Relaxed surfaces of HoNi4In (F-43m)

Miller indices refer to the conventional cell with roughly a = 6.9 Å. A slab's termination, or an adsorbate's site, needn't be the most stable one. Unless it was free, the lattice is the bulk crystal's, which may come from another functional.

A (100) slab with N added as an adsorbate (6 Ho, 6 In, 1 N and 24 Ni atoms), relaxed in RPBE with the first 25 atoms held:
37
Lattice="7.1149 0 0 0 7.1149 0 0 0 26.0123" pbc="T T F"
Ho 0 0 6.688
Ni 4.544 0.714 7.464
Ni 6.402 2.573 7.452
Ni 0.713 4.542 7.452
Ni 2.571 6.401 7.464
In 2.104 2.099 7.765
In 5.011 5.016 7.765
Ni 4.464 2.661 9.046
Ni 2.651 4.454 9.046
Ni 6.253 0.875 9.207
Ni 0.862 6.24 9.207
Ho 3.557 0 9.932
Ho 0 3.557 9.921
Ni 2.694 2.663 10.834
Ni 4.421 4.452 10.834
Ni 0.897 0.863 10.933
Ni 6.218 6.252 10.933
In 5.324 1.779 11.756
In 1.791 5.336 11.756
Ni 0.897 2.694 12.579
Ni 6.218 4.421 12.579
Ni 2.694 0.895 12.678
Ni 4.421 6.22 12.678
Ho 0 0 13.591
Ho 3.557 3.557 13.581
Ni 4.444 0.921 14.329
Ni 6.248 2.692 14.307
Ni 0.919 4.381 14.394
Ni 2.636 6.235 14.455
In 1.937 1.63 15.62
In 4.926 6.082 15.903
Ni 6.466 1.037 16.064
Ni 4.446 2.524 16.087
Ni 0.774 6.164 16.071
Ni 2.748 4.397 16.198
Ho 6.782 3.758 16.866
N 4.487 4.139 16.904

A (100) slab with N added as an adsorbate (6 Ho, 6 In, 1 N and 24 Ni atoms), relaxed in RPBE with the first 25 atoms held:
37
Lattice="7.1149 0 0 0 7.1149 0 0 0 26.0123" pbc="T T F"
Ho 0 0 6.688
Ni 4.544 0.714 7.464
Ni 6.402 2.573 7.452
Ni 0.713 4.542 7.452
Ni 2.571 6.401 7.464
In 2.104 2.099 7.765
In 5.011 5.016 7.765
Ni 4.464 2.661 9.046
Ni 2.651 4.454 9.046
Ni 6.253 0.875 9.207
Ni 0.862 6.24 9.207
Ho 3.557 0 9.932
Ho 0 3.557 9.921
Ni 2.694 2.663 10.834
Ni 4.421 4.452 10.834
Ni 0.897 0.863 10.933
Ni 6.218 6.252 10.933
In 5.324 1.779 11.756
In 1.791 5.336 11.756
Ni 0.897 2.694 12.579
Ni 6.218 4.421 12.579
Ni 2.694 0.895 12.678
Ni 4.421 6.22 12.678
Ho 0 0 13.591
Ho 3.557 3.557 13.581
Ni 0.86 4.43 14.333
Ni 4.472 0.904 14.413
Ni 6.25 2.68 14.358
Ni 2.651 6.22 14.423
In 2.051 1.503 15.639
In 5.06 5.603 15.64
Ni 2.652 4.291 16.011
Ni 0.732 6.209 16.025
Ni 6.258 0.896 16.27
Ni 4.458 2.7 16.26
Ho 0.105 3.657 16.988
N 5.709 2.154 17.389

A (100) slab (6 Ho, 6 In and 24 Ni atoms), relaxed in RPBE with the first 25 atoms held:
36
Lattice="7.1149 0 0 0 7.1149 0 0 0 26.0123" pbc="T T F"
Ho 0 0 6.688
Ni 4.544 0.714 7.464
Ni 6.402 2.573 7.452
Ni 0.713 4.542 7.452
Ni 2.571 6.401 7.464
In 2.104 2.099 7.765
In 5.011 5.016 7.765
Ni 4.464 2.661 9.046
Ni 2.651 4.454 9.046
Ni 6.253 0.875 9.207
Ni 0.862 6.24 9.207
Ho 3.557 0 9.932
Ho 0 3.557 9.921
Ni 2.694 2.663 10.834
Ni 4.421 4.452 10.834
Ni 0.897 0.863 10.933
Ni 6.218 6.252 10.933
In 5.324 1.779 11.756
In 1.791 5.336 11.756
Ni 0.897 2.694 12.579
Ni 6.218 4.421 12.579
Ni 2.694 0.895 12.678
Ni 4.421 6.22 12.678
Ho 0 0 13.591
Ho 3.557 3.557 13.581
Ni 6.253 2.683 14.305
Ni 0.862 4.431 14.305
Ni 4.462 0.897 14.466
Ni 2.651 6.22 14.467
In 2.099 1.461 15.742
In 5.011 5.658 15.745
Ni 4.543 2.845 16.048
Ni 2.57 4.271 16.048
Ni 6.402 0.986 16.059
Ni 0.711 6.129 16.06
Ho 7.112 3.559 16.825
